Relaxed structures from a DFT study of a free-standing 0.67 nm thick (110) film of Rh (Fm-3m); 5 atomic layers

They can include metastable forms, forms that only their symmetry keeps from distorting, and reference structures, such as a clean host or a free molecule. Many lattices were held, and may come from another functional.

A film (5 Rh atoms), relaxed in PBEsol:
5
Lattice="2.6902 0 0 0 3.8045 0 0 0 20.4" pbc="T T F"
Rh 0 0 7.655
Rh 1.345 1.902 8.822
Rh 0 0 10.2
Rh 1.345 1.902 11.578
Rh 0 0 12.745

A film (5 Rh atoms), relaxed in r2SCAN:
5
Lattice="2.6902 0 0 0 3.8045 0 0 0 20.4" pbc="T T F"
Rh 0 0 7.626
Rh 1.345 1.902 8.801
Rh 0 0 10.2
Rh 1.345 1.902 11.599
Rh 0 0 12.774

A film (5 Rh atoms, net moment 2.4 μB), relaxed in r2SCAN:
5
Lattice="2.6902 0 0 0 3.8045 0 0 0 20.4" pbc="T T F"
Rh 0 0 7.63
Rh 1.345 1.902 8.799
Rh 0 0 10.2
Rh 1.345 1.902 11.601
Rh 0 0 12.77
